Relaxed structures from a DFT study of SiCl3 adsorbed on Si-terminated Mo5Si3(110)

They can include metastable forms and reference structures, such as a clean host or a free molecule. Learned potentials proposed many of the starting structures, and made any amorphous part.

A slab (Cl3Mo30Si25), relaxed in rev-vdW-DF2 with the first 21 atoms held:
58
Lattice="10.0396 0 0 -0.743 10.012 0 0 0 22.5" pbc="T T F"
Si 9.141 0.834 6
Si 7.344 2.503 6
Si 5.547 4.172 6
Si 3.75 5.84 6
Si 1.953 7.509 6
Si 0.156 9.178 6
Mo 6.842 0.161 7.01
Mo 1.4 1.508 7.01
Mo 3.248 3.498 7.01
Mo 7.846 4.845 7.01
Mo -0.346 6.835 7.01
Mo 4.251 8.183 7.01
Si 4.121 0.834 7.129
Si 0.527 4.172 7.129
Si 6.973 7.509 7.129
Mo 8.93 2.409 8.058
Mo 5.758 2.597 8.058
Mo 5.335 5.746 8.058
Mo 2.164 5.935 8.058
Mo 1.741 9.083 8.058
Mo 8.61 9.272 8.058
Mo 5 0.009 9.424
Si 0.766 0.841 9.379
Si 7.469 0.835 9.376
Mo 3.233 1.65 9.425
Mo 1.405 3.352 9.425
Si 3.874 4.174 9.377
Si 7.231 4.184 9.408
Si 0.265 7.494 9.383
Si 3.634 7.5 9.379
Mo 6.09 8.324 9.424
Mo -0.363 4.99 9.455
Mo 7.855 6.682 9.456
Mo 8.917 2.445 10.748
Mo 5.739 2.577 10.693
Mo 5.375 5.735 10.749
Mo 2.137 5.924 10.723
Mo 1.739 9.084 10.7
Mo 8.6 9.247 10.723
Mo 6.819 0.107 11.714
Mo 1.394 1.522 11.735
Mo 3.2 3.471 11.717
Mo 4.264 8.175 11.733
Si 4.112 0.824 11.834
Si 0.526 4.174 11.826
Si 6.974 7.507 11.825
Mo 7.815 4.802 11.935
Mo -0.322 6.87 11.883
Si 9.122 0.824 12.727
Si 3.741 5.82 12.729
Si 2.004 7.532 12.744
Si 7.259 2.4 12.753
Si 5.459 4.083 12.758
Si 0.18 9.232 12.75
Si 9.37 6.621 14.317
Cl 8.028 4.918 14.559
Cl 8.326 8.059 15.432
Cl 0.888 6.055 15.601

A slab (Cl3Mo30Si25), relaxed in rev-vdW-DF2 with the first 21 atoms held:
58
Lattice="10.0396 0 0 -0.743 10.012 0 0 0 22.5" pbc="T T F"
Si 9.141 0.834 6
Si 7.344 2.503 6
Si 5.547 4.172 6
Si 3.75 5.84 6
Si 1.953 7.509 6
Si 0.156 9.178 6
Mo 6.842 0.161 7.01
Mo 1.4 1.508 7.01
Mo 3.248 3.498 7.01
Mo 7.846 4.845 7.01
Mo -0.346 6.835 7.01
Mo 4.251 8.183 7.01
Si 4.121 0.834 7.129
Si 0.527 4.172 7.129
Si 6.973 7.509 7.129
Mo 8.93 2.409 8.058
Mo 5.758 2.597 8.058
Mo 5.335 5.746 8.058
Mo 2.164 5.935 8.058
Mo 1.741 9.083 8.058
Mo 8.61 9.272 8.058
Mo 5.007 0.011 9.402
Si 0.778 0.835 9.386
Si 7.474 0.841 9.38
Mo 3.231 1.661 9.43
Si 3.869 4.176 9.38
Si 7.221 4.175 9.386
Mo 7.863 6.683 9.43
Si 0.284 7.505 9.381
Si 3.619 7.502 9.379
Mo 6.086 8.332 9.401
Mo 1.417 3.342 9.453
Mo -0.366 4.998 9.453
Mo 5.735 2.61 10.733
Mo 5.354 5.735 10.739
Mo 2.139 5.907 10.747
Mo 1.729 9.102 10.739
Mo 8.625 9.25 10.733
Mo 8.955 2.436 10.756
Mo 6.845 0.164 11.719
Mo 4.238 8.168 11.719
Si 4.203 0.756 11.756
Mo 1.446 1.493 11.838
Mo 3.286 3.452 11.819
Si 0.522 4.166 11.825
Mo 7.827 4.89 11.839
Mo -0.395 6.869 11.819
Si 6.889 7.584 11.757
Si 9.124 0.825 12.75
Si 7.335 2.486 12.749
Si 5.552 4.175 12.813
Si 3.738 5.847 12.774
Si 1.96 7.498 12.773
Si 0.158 9.183 12.813
Cl 2.43 2.442 13.939
Cl 8.702 5.94 13.942
Si 0.753 4.415 14.306
Cl 9.491 3.012 15.286

A slab (Cl3Mo30Si25), relaxed in rev-vdW-DF2 with the first 21 atoms held:
58
Lattice="10.0396 0 0 -0.743 10.012 0 0 0 22.5" pbc="T T F"
Si 9.141 0.834 6
Si 7.344 2.503 6
Si 5.547 4.172 6
Si 3.75 5.84 6
Si 1.953 7.509 6
Si 0.156 9.178 6
Mo 6.842 0.161 7.01
Mo 1.4 1.508 7.01
Mo 3.248 3.498 7.01
Mo 7.846 4.845 7.01
Mo -0.346 6.835 7.01
Mo 4.251 8.183 7.01
Si 4.121 0.834 7.129
Si 0.527 4.172 7.129
Si 6.973 7.509 7.129
Mo 8.93 2.409 8.058
Mo 5.758 2.597 8.058
Mo 5.335 5.746 8.058
Mo 2.164 5.935 8.058
Mo 1.741 9.083 8.058
Mo 8.61 9.272 8.058
Mo 4.999 0.014 9.425
Si 0.786 0.846 9.408
Si 7.469 0.836 9.377
Si 3.859 4.157 9.383
Si 7.228 4.162 9.379
Mo -0.355 4.987 9.424
Mo 7.851 6.683 9.424
Si 0.281 7.51 9.376
Si 3.617 7.516 9.379
Mo 6.084 8.325 9.424
Mo 3.232 1.653 9.455
Mo 1.41 3.344 9.457
Mo 8.969 2.398 10.749
Mo 5.732 2.586 10.722
Mo 5.333 5.746 10.701
Mo 2.154 5.91 10.723
Mo 1.729 9.12 10.748
Mo 8.59 9.252 10.693
Mo 6.794 0.133 11.717
Mo 7.859 4.837 11.732
Mo -0.371 6.782 11.713
Mo 4.245 8.197 11.735
Si 4.12 0.837 11.826
Si 0.528 4.17 11.825
Si 6.963 7.498 11.833
Mo 1.369 1.465 11.935
Mo 3.273 3.533 11.884
Si 7.335 2.482 12.729
Si 5.599 4.193 12.743
Si 3.773 5.894 12.749
Si 1.933 7.498 12.727
Si 9.053 0.746 12.758
Si 0.071 9.075 12.754
Si 2.934 3.276 14.319
Cl 1.579 1.582 14.559
Cl 1.906 4.715 15.446
Cl 4.493 2.69 15.591

A slab (Cl3Mo30Si25), relaxed in rev-vdW-DF2 with the first 21 atoms held:
58
Lattice="10.0396 0 0 -0.743 10.012 0 0 0 22.5" pbc="T T F"
Si 9.141 0.834 6
Si 7.344 2.503 6
Si 5.547 4.172 6
Si 3.75 5.84 6
Si 1.953 7.509 6
Si 0.156 9.178 6
Mo 6.842 0.161 7.01
Mo 1.4 1.508 7.01
Mo 3.248 3.498 7.01
Mo 7.846 4.845 7.01
Mo -0.346 6.835 7.01
Mo 4.251 8.183 7.01
Si 4.121 0.834 7.129
Si 0.527 4.172 7.129
Si 6.973 7.509 7.129
Mo 8.93 2.409 8.058
Mo 5.758 2.597 8.058
Mo 5.335 5.746 8.058
Mo 2.164 5.935 8.058
Mo 1.741 9.083 8.058
Mo 8.61 9.272 8.058
Si 0.782 0.825 9.379
Si 7.453 0.819 9.383
Mo 3.239 1.649 9.424
Mo 1.406 3.346 9.424
Si 3.875 4.172 9.376
Si 7.211 4.178 9.379
Mo -0.361 4.987 9.425
Mo 7.851 6.689 9.425
Si 0.279 7.511 9.377
Si 3.636 7.521 9.408
Mo 5.004 0.007 9.456
Mo 6.083 8.328 9.455
Mo 8.928 2.409 10.7
Mo 5.749 2.572 10.724
Mo 5.322 5.782 10.748
Mo 2.144 5.914 10.693
Mo 1.78 9.072 10.749
Mo 8.582 9.261 10.723
Mo 1.413 1.5 11.733
Mo 3.224 3.444 11.714
Mo 7.839 4.859 11.735
Mo -0.394 6.809 11.717
Si 4.122 0.832 11.824
Si 0.518 4.161 11.834
Si 6.971 7.511 11.826
Mo 6.866 0.195 11.883
Mo 4.22 8.14 11.934
Si 9.192 0.857 12.744
Si 5.527 4.161 12.727
Si 0.146 9.157 12.729
Si 7.369 2.556 12.751
Si 3.665 5.738 12.753
Si 1.865 7.421 12.758
Si 5.768 9.962 14.316
Cl 4.434 8.253 14.559
Cl 5.456 1.384 15.425
Cl 7.324 9.408 15.607

A slab (Cl3Mo30Si25), relaxed in rev-vdW-DF2 with the first 21 atoms held:
58
Lattice="10.0396 0 0 -0.743 10.012 0 0 0 22.5" pbc="T T F"
Si 9.141 0.834 6
Si 7.344 2.503 6
Si 5.547 4.172 6
Si 3.75 5.84 6
Si 1.953 7.509 6
Si 0.156 9.178 6
Mo 6.842 0.161 7.01
Mo 1.4 1.508 7.01
Mo 3.248 3.498 7.01
Mo 7.846 4.845 7.01
Mo -0.346 6.835 7.01
Mo 4.251 8.183 7.01
Si 4.121 0.834 7.129
Si 0.527 4.172 7.129
Si 6.973 7.509 7.129
Mo 8.93 2.409 8.058
Mo 5.758 2.597 8.058
Mo 5.335 5.746 8.058
Mo 2.164 5.935 8.058
Mo 1.741 9.083 8.058
Mo 8.61 9.272 8.058
Mo 5.004 0.02 9.435
Si 0.773 0.814 9.379
Si 7.479 0.825 9.382
Mo 3.245 1.654 9.424
Mo 1.403 3.344 9.415
Si 3.875 4.168 9.377
Si 7.226 4.184 9.405
Mo -0.356 4.999 9.427
Mo 7.859 6.688 9.424
Si 0.283 7.519 9.4
Si 3.616 7.526 9.384
Mo 6.093 8.329 9.423
Mo 8.929 2.441 10.718
Mo 5.752 2.59 10.73
Mo 5.356 5.754 10.725
Mo 2.156 5.912 10.712
Mo 1.757 9.12 10.785
Mo 8.597 9.254 10.774
Mo 6.836 0.163 11.735
Mo 1.403 1.546 11.709
Mo 3.242 3.495 11.732
Mo 4.268 8.183 11.736
Si 4.114 0.844 11.85
Si 0.544 4.156 11.796
Mo -0.308 6.871 11.815
Si 6.954 7.529 11.794
Mo 7.817 4.825 11.865
Si 9.15 0.895 12.735
Si 3.761 5.839 12.748
Si 1.987 7.452 12.74
Si 7.348 2.487 12.776
Si 5.521 4.176 12.773
Si 0.17 9.183 12.867
Si 8.777 5.905 13.921
Cl 0.486 9.391 14.946
Cl -0.05 4.829 15.246
Cl 7.53 7 15.2
